Relaxed crystal structures

Cr3F7 (C2/c), relaxed in r2SCAN+U:
{"group": "C2/c", "cell": {"a": 12.925, "b": 7.412, "c": 7.001, "beta": 119.61}, "sites": [["Cr", "4c", 0.25, 0.25, 0], ["Cr", "4d", 0.25, 0.25, 0.5], ["Cr", "4a", 0, 0, 0], ["F", "4e", 0, 0.1186, 0.25], ["F", "8f", 0.1094, 0.1882, 0.0078], ["F", "8f", 0.1741, 0.212, -0.3142], ["F", "8f", 0.2959, 0.0029, 0.0394]]}

Cr3F8 (P-1), relaxed in r2SCAN+U:
{"group": "P-1", "cell": {"a": 5.28, "b": 4.869, "c": 5.789, "alpha": 96.39, "beta": 75.53, "gamma": 90.41}, "sites": [["Cr", "1a", 0, 0, 0], ["Cr", "1e", 0.5, 0.5, 0], ["Cr", "1g", 0, 0.5, 0.5], ["F", "2i", 0.2215, 0.3031, -0.1036], ["F", "2i", -0.2767, 0.1755, -0.0937], ["F", "2i", -0.1152, 0.1819, 0.3164], ["F", "2i", 0.3584, 0.4053, 0.314]]}

Cr5F12 (C2/m), relaxed in r2SCAN+U:
{"group": "C2/m", "cell": {"a": 9.954, "b": 9.905, "c": 5.99, "beta": 121.94}, "sites": [["Cr", "4e", 0.25, 0.25, 0], ["Cr", "2a", 0, 0, 0], ["Cr", "2b", 0, 0.5, 0], ["Cr", "2c", 0, 0, 0.5], ["F", "8j", 0.1621, 0.1365, 0.1503], ["F", "8j", 0.4348, 0.1402, 0.154], ["F", "8j", 0.1593, 0.1354, 0.6953]]}

Cr5F12 (P-1), relaxed in r2SCAN+U:
{"group": "P-1", "cell": {"a": 7.342, "b": 6.569, "c": 6.421, "alpha": 72.29, "beta": 60.34, "gamma": 88.36}, "sites": [["Cr", "1d", 0.5, 0, 0], ["Cr", "1c", 0, 0.5, 0], ["Cr", "1a", 0, 0, 0], ["Cr", "1e", 0.5, 0.5, 0], ["Cr", "1b", 0, 0, 0.5], ["F", "2i", 0.3, 0.0319, -0.1109], ["F", "2i", 0.622, 0.2946, -0.1844], ["F", "2i", 0.3049, 0.0937, 0.281], ["F", "2i", 0.037, 0.3077, -0.1863], ["F", "2i", 0.2926, 0.5293, -0.1103], ["F", "2i", -0.0498, 0.2448, 0.2809]]}

Cr3F8 (P-1), relaxed in HSE06:
{"group": "P-1", "cell": {"a": 5.313, "b": 5.035, "c": 6.414, "alpha": 101.99, "beta": 73.66, "gamma": 90.93}, "sites": [["Cr", "1a", 0, 0, 0], ["Cr", "1e", 0.5, 0.5, 0], ["Cr", "1g", 0, 0.5, 0.5], ["F", "2i", 0.2379, 0.2736, -0.0877], ["F", "2i", -0.2675, 0.1884, -0.0659], ["F", "2i", -0.0994, 0.1988, 0.2977], ["F", "2i", 0.3551, 0.4627, 0.2972]]}

Cr3F8 (C2/m), relaxed in r2SCAN+U:
{"group": "C2/m", "cell": {"a": 7.202, "b": 12.226, "c": 4.733, "beta": 131.01}, "sites": [["Cr", "4e", 0.25, 0.25, 0], ["Cr", "2a", 0, 0, 0], ["F", "4g", 0, 0.3037, 0], ["F", "4h", 0, 0.194, 0.5], ["F", "8j", 0.2459, 0.1129, 0.1829]]}

Cr3F8 (P-1), relaxed in r2SCAN+U:
{"group": "P-1", "cell": {"a": 5.323, "b": 4.887, "c": 6.252, "alpha": 98.6, "beta": 69.61, "gamma": 90.48}, "sites": [["Cr", "1a", 0, 0, 0], ["Cr", "1e", 0.5, 0.5, 0], ["Cr", "1g", 0, 0.5, 0.5], ["F", "2i", 0.3338, 0.1782, -0.0947], ["F", "2i", -0.1625, 0.2914, -0.0929], ["F", "2i", -0.0944, 0.1963, 0.3041], ["F", "2i", 0.3787, 0.4204, 0.306]]}
